Relaxed structures from a DFT study of these cases:
- N on O's site with added F near the interface of amorphous SiO2 on amorphous InGaZnO4 (model 2)
- N on O's site near the interface of amorphous SiO2 on amorphous InGaZnO4 (model 2)

They can include metastable forms and reference structures, such as a clean host or a free molecule. Learned potentials proposed many of the starting structures, and made any amorphous part.

A periodic cell (Ga20In20O150Si35Zn20), relaxed in r2SCAN:
245
Lattice="11 0 0 0 11 0 0 0 26.7144" pbc="T T T"
In 0.032 9.016 0.055
O 3.523 9.052 0.105
Zn 9.065 1.138 0.228
O 7.033 1.493 0.159
In 8.469 5.865 0.164
Zn 10.751 3.505 0.616
O 7.255 4.003 0.583
O 6.711 6.96 0.756
O 6.805 9.527 0.923
Zn 5.95 0.248 1.036
O 9.777 10.512 0.988
Ga 2.576 10.501 1.086
Zn 2.715 7.545 1.229
O 9.744 7.746 1.253
Zn 2.38 2.516 1.728
O 3.994 6.217 1.714
O 4.268 0.007 1.792
O 9.576 2.383 1.793
O 1.491 9.146 1.813
O 1.052 4.036 2.023
O 9.129 5.301 2.127
O 1.663 0.811 2.154
In 8.502 9.186 2.243
Zn 10.596 0.682 2.44
Zn 10.739 6.547 2.378
In 7.921 3.405 2.581
In 5.756 6.629 2.617
O 1.525 6.802 2.937
O 3.56 3.275 2.98
In 2.862 5.2 3.183
O 6.635 1.919 3.302
Ga 4.612 10.19 3.441
O 7.518 7.592 3.46
O 8.966 10.753 3.525
Ga 1.712 8.543 3.638
O 6.79 5.027 3.663
O 3.614 8.671 3.708
In 0.081 3.537 3.79
O 6.406 10.117 3.784
Ga 8.536 5.939 3.865
Zn 4.857 2.314 3.998
O 0.179 1.562 4.23
Zn 1.962 0.767 4.254
Ga 7.394 0.615 4.415
O 9.171 4.028 4.404
O 10.111 6.708 4.441
O 3.92 0.541 4.488
O 4.476 6.185 4.468
O 0.993 9.943 4.627
O 1.584 4.59 5.04
Zn 6.947 8.618 5.135
Zn 10.105 10.997 5.125
Ga 5.788 5.079 5.353
Ga 3.775 7.625 5.515
O 8.669 1.297 5.616
O 4.643 3.556 5.572
O 1.868 7.707 5.559
Ga 2.819 3.531 6.038
O 5.085 8.917 5.999
In 0.307 6.281 6.112
O 6.727 6.712 6.147
O 8.38 9.51 6.106
O 6.22 0.911 6.213
O 2.363 1.73 6.165
In 9.042 3.202 6.399
O 7.076 4.203 6.466
Ga 1.154 9.405 6.478
In 4.382 10.956 6.496
O 10.993 10.871 6.89
O 9.596 5.269 7.11
O 4.051 6.591 7.141
Zn 7.906 0.344 7.264
Ga 0.882 1.422 7.286
Zn 6.182 2.624 7.279
O 10.928 2.982 7.312
O 2.755 9.797 7.278
Ga 7.805 5.793 7.353
Zn 5.637 7.683 7.545
O 10.951 8.245 7.487
Ga 9.16 8.829 7.587
O 2.907 3.971 7.805
O 8.072 2.206 8.105
O 1.157 6.037 8.142
Ga 3.003 5.758 8.37
O 8.376 7.388 8.438
O 4.513 0.536 8.569
Zn 0.013 4.455 8.601
Zn 3.394 2.305 8.702
O 8.436 10.112 8.774
O 1.696 1.265 8.915
O 5.532 3 9.056
O 7.043 5.447 9.065
O 5.479 8.699 9.089
In 3.579 9.665 9.202
Ga 0.682 7.682 9.296
O 2.601 7.708 9.664
Ga 8.621 2.588 9.803
Ga 5.661 4.605 9.923
Ga 8.674 6.135 9.907
O 10.06 1.478 10.038
O 3.904 5.394 10.036
Zn 9.894 10.556 10.036
O 9.377 4.311 10.061
O 0.443 9.396 10.112
In 7.158 8.954 10.241
Ga 0.81 2.038 10.299
O 10.513 6.615 10.323
O 1.167 3.89 10.387
In 5.264 1.3 10.486
O 3.562 2.478 10.648
O 7.428 2.048 11.135
O 3.438 10.556 11.081
Ga 2.923 4.118 11.229
O 7.921 7.146 11.28
Ga 3.374 7.159 11.32
O 6.094 10.534 11.343
Zn 10.829 4.942 11.454
O 8.755 9.731 11.528
O 5.995 4.712 11.729
In 1.466 10.199 11.805
O 1.005 1.243 11.894
O 5.09 7.707 11.889
O 2.393 5.834 12.203
In 7.682 0.338 12.465
In 9.696 8.002 12.549
O 2.539 8.46 12.541
Zn 6.925 3.336 12.691
In 4.459 9.587 12.671
In 6.598 6.396 12.82
O 3.236 3.517 12.959
O 0.157 3.978 13.148
Zn 1.077 7.159 13.233
O 0.012 9.726 13.306
O 6.135 1.748 13.38
In 1.652 2.234 13.566
O 8.015 4.605 13.725
O 10.182 3.077 13.841
O 8.042 7.504 13.975
O 1.975 0.21 14.113
In 3.144 5.112 14.226
O 8.394 0.221 14.302
O 5.293 10.491 14.257
O 5.07 6.242 14.402
Si 0.771 10.288 14.638
Si 5.428 1.036 14.665
Si 9.081 3.956 14.77
O 3.986 1.724 14.992
O 1.933 6.601 15.05
O 2.018 3.423 15.287
O 3.828 8.352 15.463
O 10.723 0.098 15.553
Si 7.971 7.883 15.562
O 1.277 9.057 15.553
Si 9.153 10.713 15.597
O 8.335 2.862 15.696
Si 5.055 7.317 15.653
O 9.907 4.951 15.769
O 6.396 8.169 15.821
O 8.962 9.116 15.822
Si 2.325 7.926 15.937
Si 3.271 2.72 16.026
O 6.225 1.312 16.052
O 4.304 3.981 16.258
O 8.353 6.746 16.646
Si 7.638 1.762 16.675
O 8.576 0.479 16.897
O 4.705 6.449 16.971
Si 9.452 5.679 17.162
O 2.797 1.976 17.342
Si 4.83 4.931 17.472
O 2.331 7.756 17.537
O 6.356 4.691 17.829
O 10.579 6.418 18.07
O 7.424 2.366 18.157
O 8.861 4.59 18.199
O 0.595 0.856 18.361
Si 1.89 1.825 18.649
Si 7.489 3.89 18.652
O 3.906 4.625 18.748
Si 2.535 7.979 19.121
O 1.351 3.246 19.195
O 9.856 9.805 19.276
O 3.009 9.476 19.498
Si 10.799 0.112 19.564
O 2.891 1.127 19.716
Si 10.848 6.632 19.674
O 3.646 7.004 19.75
O 1.143 7.58 19.826
Si 3.81 5.458 20.145
O 7.282 3.968 20.238
O 9.863 1.183 20.361
O 0.067 5.19 20.407
O 9.675 7.467 20.439
Si 2.575 10.718 20.447
Si 1.203 4.043 20.599
Si 9.282 9.028 20.622
O 0.975 10.642 20.595
O 2.583 4.817 20.963
O 5.17 5.377 20.966
O 7.694 9.088 20.99
Si 6.42 4.518 21.488
O 0.956 2.921 21.748
Si 9.377 0.631 21.814
O 9.831 10.025 21.842
O 7.757 0.578 21.931
O 3.246 10.757 21.893
Si 7.227 10.05 22.241
O 5.826 3.243 22.285
O 5.635 9.912 22.311
O 7.298 5.494 22.388
O 10.048 1.554 22.951
Si 4.393 10.664 23.007
Si 0.477 2.301 23.162
O 9.626 5.019 23.441
O 8.817 7.437 23.4
O 4.935 1.092 23.534
Si 8.273 5.915 23.596
Si 5.322 2.646 23.676
O 7.84 9.768 23.723
O 1.404 1.247 24.007
O 3.956 3.374 24.219
O 0.497 3.504 24.224
O 0.963 6.02 24.291
O 3.802 9.857 24.267
Si 8.874 8.71 24.401
Si 10.797 4.912 24.522
O 6.49 2.908 24.783
O 3.269 7.307 24.81
O 10.322 9.204 24.842
O 7.609 5.692 25.021
Si 4.004 8.665 25.331
Si 2.084 6.369 25.402
O 5.601 8.402 25.434
Si 1.226 1.269 25.638
Si 3.477 3.525 25.752
O 8.167 8.258 25.817
O 2.756 4.955 25.956
O 10.273 4.919 26.077
O 10.806 1.831 26.182
O 1.555 10.81 26.248
O 2.4 2.352 26.264
Si 6.403 2.96 26.405
O 1.337 7.161 26.597
Si 6.734 8.304 26.555
O 4.783 3.186 26.7
